Relaxed structures: AgIn with Zn on 2 of 10 Ag sites

The cell and atoms relaxed within their starting symmetry. The learned potential PET-MAD chose the sites of any additives.

The crystal (Ag4In5Zn), relaxed in r2SCAN:
{"group": "C2/m", "cell": {"a": 17.255, "b": 4.238, "c": 5.723, "beta": 98.14}, "sites": [["Ag", "4i", 0.1103, 0, 0.3316], ["Ag", "4i", 0.2025, 0.5, 0.6171], ["In", "2d", 0, 0.5, 0.5], ["In", "4i", 0.0929, 0, 0.8209], ["In", "4i", 0.1989, 0.5, 0.1226], ["Zn", "2b", 0, 0.5, 0]]}
